Relaxed structures from a DFT study of an O vacancy near the interface of amorphous ZrO2 on amorphous Al2O3

They can include metastable forms and reference structures, such as a clean host or a free molecule. Learned potentials proposed many of the starting structures, and made any amorphous part.

A reaction's end (Al52HO157Zr40, charge +1), relaxed in HSE06:
250
Lattice="11 0 0 0 11 0 0 0 23.5601" pbc="T T T"
Al 3.276 7.126 0.093
O 0.695 4.499 0.156
Zr 0.013 6.543 0.17
Zr 4.612 2.222 0.423
Zr 1.093 9.453 0.385
O 9.598 3.07 0.524
O 7.097 7.245 0.496
O 2.285 0.134 0.593
O 3.728 5.402 0.562
Zr 8.11 1.781 0.808
Zr 8.031 8.891 1.046
O 10.077 8.264 1.058
Zr 4.459 9.97 1.06
O 1.637 7.553 1.28
O 4.355 7.751 1.447
O 8.551 10.929 1.425
O 7.41 4.981 1.59
O 0.845 1.933 1.679
O 6.294 9.784 1.742
Zr 5.329 5.753 1.897
O 4.337 1.042 1.996
O 4.983 3.64 2.012
O 10.204 5.834 2.114
Zr 10.991 3.794 2.16
O 0.731 9.813 2.38
O 6.956 1.608 2.604
O 3.306 9.839 2.729
Zr 2.058 0.568 2.765
O 1.591 4.301 3.099
Zr 10.643 8.058 3.057
O 8.485 8.929 3.109
Zr 2.98 7.9 3.269
Zr 8.292 5.339 3.372
O 3.927 6.108 3.384
O 6.657 6.683 3.384
Zr 7.421 10.759 3.39
Zr 5.171 2.356 3.591
O 9.476 3.584 3.562
O 1.249 7.089 3.907
O 3.287 1.563 4.119
O 9.025 0.697 4.23
O 6.96 3.934 4.215
O 9.394 6.951 4.391
O 0.97 0.724 4.472
O 6.078 9.594 4.472
Zr 2.677 4.938 4.599
O 4.423 3.879 4.706
Zr 7.468 7.941 4.875
Zr 8.34 2.493 5.011
O 10.907 8.962 4.959
O 6.447 1.502 5.196
O 3.479 8.33 5.199
Zr 10.394 10.822 5.526
O 1.814 3.387 5.677
O 7.523 5.997 5.734
O 8.511 9.606 5.688
Zr 2.329 1.399 5.96
Zr 5.874 4.71 5.977
O 1.615 5.918 6.126
Zr 10.911 7.157 6.059
Zr 4.799 9.461 6.146
O 4.14 0.419 6.334
O 10.009 1.931 6.274
O 10.229 5.186 6.322
O 4.186 5.855 6.446
O 7.739 3.497 6.69
O 6.505 8.335 6.656
O 1.294 10.867 6.78
O 4.896 3.261 7.205
Zr 0.768 4.145 7.238
Zr 5.759 1.421 7.445
O 1.122 8.103 7.431
Zr 8.515 5.265 7.529
Zr 2.917 6.912 7.544
Zr 7.829 9.704 7.583
O 9.938 10.469 7.59
O 7.789 0.812 7.671
O 9.417 7.313 7.664
O 1.595 2.325 7.93
O 5.833 10.359 7.939
O 6.438 5.306 7.987
O 3.781 8.726 7.971
Zr 9.582 1.607 8.248
O 10.042 3.731 8.424
Zr 0.769 9.889 8.443
O 1.582 5.524 8.53
O 4.056 1.011 8.966
Zr 5.107 4.246 9.016
O 6.19 2.463 9.226
O 0.031 0.73 9.525
O 4.017 6.162 9.46
O 8.424 9.267 9.488
Zr 4.349 10.015 9.533
O 8.637 5.597 9.562
O 3.235 3.672 9.736
Zr 2.278 1.773 9.785
O 2.228 10.431 9.797
Zr 9.503 7.445 9.899
O 8.99 2.173 10.122
O 0.134 8.688 10.053
O 5.854 8.511 10.179
H 1.988 7.303 10.347
Zr 2.127 5.317 10.468
O 0.875 3.701 10.629
Zr 9.634 4.058 10.606
O 5.81 10.932 10.777
Zr 5.595 1.894 11.073
O 5.588 4.105 11.057
O 10.698 6.046 11.07
Zr 4.681 7.194 11.101
Zr 7.346 9.639 11.199
O 3.597 8.899 11.278
Zr 10.217 0.889 11.463
O 3.693 1.672 11.473
O 8.526 7.869 11.6
Zr 1.516 8.957 11.614
O 1.304 1.438 11.758
O 8.257 0.352 11.917
O 8.294 4.444 12.121
O 3.223 6.033 12.116
O 6.285 6.536 12.204
O 10.215 2.761 12.252
Al 6.588 4.779 12.281
O 10.968 10.119 12.3
Al 0.92 3.181 12.368
Al 10.806 6.266 12.848
Al 2.747 1.233 12.928
O 6.472 2.131 12.89
O 1.13 7.481 13.009
Al 7.638 7.351 13.129
O 0.757 4.804 13.188
O 7.014 9.094 13.151
O 2.137 10.462 13.384
Al 8.123 1.359 13.493
O 2.229 2.895 13.561
O 9.158 6.296 13.671
O 4.253 0.65 13.819
O 9.844 0.772 13.826
Al 2.779 6.609 13.792
O 6.663 4.633 14.04
O 3.58 8.206 14.107
Al 0.329 10.691 14.071
Al 8.446 4.564 14.158
Al 5.632 1.553 14.378
O 8.658 2.828 14.438
Al 3.602 10.024 14.44
O 4.42 5.889 14.591
O 7.035 0.478 14.67
Al 1.54 4.085 14.849
Al 6.873 9.708 14.817
O 6.818 7.324 14.892
O 0.859 1.192 15.087
Al 10.226 2.126 15.085
O 1.987 5.831 15.239
Al 4.94 7.556 15.163
Al 5.426 4.643 15.284
O 5.204 9.497 15.402
O 10.817 9.644 15.393
O 5.226 2.849 15.521
O 10.828 3.85 15.459
O 8.229 9.195 15.826
O 8.439 5.211 15.968
O 3.057 10.781 15.954
Al 8.205 7.333 16.104
Al 2.187 1.326 16.237
O 2.379 3.179 16.179
O 9.977 7.093 16.387
O 9.613 1.224 16.485
Al 9.32 10.426 16.549
Al 10.233 5.19 16.613
Al 0.058 8.464 16.688
O 4.353 7.362 16.82
O 5.846 4.889 17.044
Al 2.243 6.242 16.991
Al 4.338 10.323 17.187
Al 5.488 2.439 17.297
O 1.626 7.915 17.341
O 5.272 0.767 17.381
O 7.235 2.854 17.509
Al 7.635 4.656 17.499
O 0.704 5.497 17.535
Al 8.485 1.656 17.741
O 7.354 7.159 17.676
O 10.355 9.71 17.813
O 8.016 10.973 17.814
O 2.458 1.532 17.943
Al 2.522 3.376 17.972
Al 5.614 7.634 17.994
O 9.568 4.367 18.108
O 3.178 5.176 18.062
O 5.545 9.364 18.184
O 2.971 10.065 18.401
O 4.389 3.167 18.571
Al 4.886 4.982 18.622
Al 2.122 8.651 18.887
Al 6.903 10.218 18.909
O 1.147 3.541 19.14
Al 0.125 5.04 19.222
O 7.59 5.102 19.241
O 9.086 2.053 19.317
O 5.296 6.586 19.35
Al 10.676 10.375 19.428
Al 2.655 0.498 19.456
Al 7.994 6.934 19.46
O 9.724 6.821 19.67
O 7.655 8.822 19.704
O 0.833 0.63 19.758
Al 8.786 3.827 19.775
O 0.656 8.972 19.839
O 1.11 6.222 20.177
O 3.022 7.912 20.182
O 6.668 0.408 20.277
Al 0.972 2.309 20.399
O 5.309 4.431 20.445
O 2.726 1.998 20.468
Al 3.948 3.214 20.587
Al 10.993 7.534 20.607
O 9.422 10.785 20.57
Al 8.226 1.273 20.714
O 10.232 4.209 20.742
O 3.712 10.622 20.77
Al 2.671 6.301 21.024
O 7.801 3.033 21.057
Al 5.686 6.072 21.174
O 7.241 6.939 21.176
Al 5.24 0.266 21.448
O 2.957 4.519 21.364
Al 7.22 8.676 21.408
Al 3.935 8.868 21.397
O 5.031 2.219 21.61
O 5.636 9.353 21.692
Al 6.346 3.451 21.85
O 4.296 6.944 21.945
O 0.425 2.399 22.111
O 0.043 8.039 22.314
Al 9.493 10.623 22.319
O 8.429 1.004 22.492
Al 10.315 3.837 22.558
O 6.348 5.058 22.594
O 8.371 9.288 22.597
O 1.928 6.338 22.681
O 9.389 5.483 22.956
Al 2.466 4.537 23.129
O 3.095 8.918 23.067
O 0.025 10.934 23.084
O 5.051 0.33 23.229
Al 1.241 1.526 23.506
O 6.549 2.683 23.515
O 2.74 2.765 23.457
Al 7.715 5.694 23.512

A reaction's end (Al52HO157Zr40, charge +1), relaxed in HSE06:
250
Lattice="11 0 0 0 11 0 0 0 23.5601" pbc="T T T"
O 0.731 4.503 0.122
Zr 0.033 6.525 0.187
Zr 1.134 9.464 0.317
Zr 4.627 2.219 0.43
O 2.316 0.137 0.514
O 9.621 3.064 0.521
O 3.879 5.349 0.496
O 7.012 7.19 0.496
Zr 8.113 1.791 0.786
O 9.897 8.14 1.013
Zr 7.954 8.85 1.021
Zr 4.441 9.99 1.038
O 4.333 7.706 1.448
O 8.519 10.921 1.395
O 1.365 7.628 1.461
O 0.871 1.92 1.648
O 7.445 4.934 1.564
O 6.249 9.757 1.757
Zr 5.397 5.7 1.929
O 4.335 1.004 1.983
O 5.005 3.602 2.045
O 10.209 5.73 2.078
Zr 0.015 3.775 2.167
O 0.585 9.937 2.249
O 6.963 1.609 2.586
O 3.178 9.782 2.625
Zr 2.021 0.557 2.745
Zr 10.661 8.146 2.924
O 1.643 4.306 3.051
O 8.509 8.959 3.086
Zr 2.994 7.835 3.225
Zr 8.357 5.331 3.334
O 6.721 6.67 3.348
Zr 7.463 10.773 3.348
O 3.954 6.054 3.386
Zr 5.176 2.298 3.613
O 9.541 3.578 3.619
O 1.236 7.037 3.964
O 3.285 1.516 4.103
O 7.021 3.96 4.22
O 9.462 6.948 4.314
O 8.992 0.682 4.368
O 0.968 0.684 4.473
O 6.166 9.644 4.479
Zr 2.732 4.84 4.604
O 4.462 3.826 4.737
O 0.004 9.012 4.827
Zr 7.52 7.941 4.868
Zr 8.344 2.535 5.082
O 3.525 8.371 5.065
O 6.436 1.57 5.212
O 1.749 3.274 5.563
Zr 10.415 10.756 5.553
O 7.526 6.044 5.764
Zr 0.151 7.105 5.758
O 8.633 9.44 5.765
Zr 2.345 1.327 5.963
Zr 5.904 4.71 6.005
O 1.686 5.76 6.141
Zr 4.83 9.435 6.121
O 4.188 0.386 6.291
O 10.13 2.134 6.341
O 10.202 5.425 6.48
O 4.223 5.849 6.487
O 6.481 8.316 6.617
O 7.753 3.57 6.712
O 1.327 10.781 6.779
Zr 0.57 3.948 7.064
O 4.931 3.221 7.201
Zr 5.79 1.368 7.426
O 1.023 7.96 7.409
O 7.826 0.792 7.555
Zr 8.437 5.387 7.631
O 9.962 10.462 7.593
Zr 2.953 6.872 7.66
Zr 7.883 9.525 7.66
O 1.574 2.317 7.878
O 3.753 8.703 7.908
O 6.402 5.292 8.031
O 8.902 7.54 7.973
O 5.858 10.322 7.961
Zr 9.541 1.591 8.277
O 9.969 3.732 8.45
H 0.74 6.218 8.529
Zr 0.75 9.824 8.463
O 1.34 5.459 8.562
O 3.949 0.962 8.886
Zr 5.067 4.171 9.02
O 6.152 2.373 9.251
O 4.024 6.069 9.427
O 0.038 0.715 9.517
Zr 4.325 10.023 9.507
O 3.156 3.685 9.654
O 8.619 5.597 9.652
O 8.475 9.525 9.654
Zr 2.246 1.792 9.762
O 2.194 10.35 9.823
Zr 9.398 7.511 10.006
O 0.13 8.625 10.042
O 8.976 2.143 10.135
O 5.852 8.511 10.126
O 0.807 3.711 10.634
Zr 9.636 4.054 10.622
Zr 2.129 5.341 10.598
O 5.716 10.936 10.79
Zr 4.628 7.225 11.044
Zr 5.617 1.897 11.143
O 5.574 4.073 11.065
O 10.665 6.083 11.099
O 3.642 8.955 11.328
Zr 7.269 9.7 11.253
O 3.686 1.711 11.437
Zr 10.188 0.857 11.467
Zr 1.551 8.961 11.57
O 1.294 1.432 11.737
O 8.415 7.918 11.663
O 8.187 0.408 11.966
O 8.27 4.439 12.155
O 3.239 6.037 12.156
O 6.215 6.542 12.211
O 10.194 2.728 12.274
Al 6.557 4.795 12.286
O 10.955 10.104 12.292
Al 0.898 3.168 12.355
Al 2.743 1.24 12.898
Al 10.791 6.285 12.869
O 6.463 2.171 12.954
O 1.144 7.474 13.011
O 0.749 4.807 13.17
Al 7.546 7.369 13.164
O 6.921 9.12 13.203
O 2.131 10.484 13.389
Al 8.116 1.383 13.535
O 2.215 2.893 13.548
O 9.126 6.323 13.687
O 4.262 0.66 13.789
O 9.825 0.757 13.845
Al 2.754 6.642 13.81
O 6.636 4.646 14.054
Al 8.424 4.575 14.148
O 3.565 8.228 14.146
Al 0.326 10.689 14.059
Al 5.615 1.564 14.408
Al 3.592 10.047 14.438
O 8.659 2.845 14.469
O 4.389 5.893 14.626
O 7.022 0.505 14.722
Al 1.534 4.096 14.83
O 6.784 7.319 14.918
Al 6.852 9.738 14.86
O 0.853 1.202 15.076
Al 10.232 2.135 15.082
O 1.955 5.846 15.244
Al 4.917 7.559 15.182
Al 5.406 4.647 15.3
O 10.82 9.651 15.396
O 10.833 3.862 15.462
O 5.186 9.522 15.454
O 5.208 2.845 15.563
O 8.228 9.193 15.824
O 8.433 5.225 15.973
O 3.075 10.829 15.951
Al 8.211 7.32 16.086
Al 2.178 1.351 16.222
O 2.373 3.201 16.168
O 9.982 7.095 16.383
O 9.633 1.233 16.488
Al 9.329 10.433 16.535
Al 10.234 5.195 16.613
Al 0.055 8.468 16.686
O 4.338 7.363 16.839
Al 2.232 6.251 16.99
O 5.844 4.901 17.054
Al 4.347 10.321 17.177
Al 5.491 2.428 17.329
O 1.624 7.926 17.344
O 5.292 0.752 17.463
O 7.236 2.866 17.54
Al 7.631 4.677 17.509
O 0.693 5.521 17.559
Al 8.502 1.67 17.733
O 7.368 7.152 17.67
O 10.35 9.709 17.813
O 8.018 10.991 17.788
O 2.437 1.549 17.931
Al 2.504 3.391 17.962
Al 5.626 7.626 17.984
O 9.56 4.371 18.105
O 3.162 5.186 18.064
O 5.537 9.35 18.191
O 2.971 10.075 18.394
O 4.365 3.17 18.563
Al 4.866 4.983 18.608
Al 2.125 8.663 18.88
Al 6.886 10.247 18.869
O 1.138 3.56 19.14
Al 0.115 5.063 19.24
O 9.125 2.04 19.309
O 7.605 5.122 19.259
O 5.302 6.579 19.334
Al 2.647 0.516 19.435
Al 8.032 6.96 19.436
Al 10.671 10.377 19.423
O 0.828 0.633 19.746
O 9.76 6.828 19.666
O 7.678 8.853 19.655
Al 8.789 3.817 19.762
O 0.663 8.98 19.843
O 3.017 7.916 20.186
O 6.678 0.413 20.264
O 1.104 6.212 20.251
Al 0.955 2.314 20.38
O 5.304 4.418 20.416
O 2.711 2.008 20.462
Al 3.936 3.219 20.577
Al 0.009 7.551 20.628
O 9.425 10.77 20.579
Al 8.243 1.26 20.694
O 10.226 4.201 20.741
O 3.71 10.644 20.759
O 7.79 3.004 21.014
Al 2.683 6.307 21.036
Al 5.765 6.052 21.1
O 7.277 6.98 21.14
Al 7.228 8.713 21.349
Al 3.951 8.906 21.349
Al 5.248 0.288 21.429
O 2.96 4.534 21.37
O 5.022 2.218 21.596
O 5.643 9.371 21.651
Al 6.349 3.436 21.815
O 4.381 6.933 21.881
O 0.432 2.395 22.1
O 0.105 8.056 22.339
Al 9.48 10.616 22.33
O 8.437 1.014 22.481
O 6.427 5.048 22.509
Al 10.335 3.839 22.553
O 8.338 9.291 22.591
O 2.036 6.39 22.772
O 9.41 5.486 22.943
Al 2.51 4.541 23.139
O 3.163 8.88 23.056
O 0.03 10.918 23.058
O 5.081 0.334 23.216
Al 1.27 1.534 23.474
O 6.55 2.693 23.495
O 2.764 2.77 23.454
Al 7.734 5.679 23.494
Al 3.555 7.071 23.511
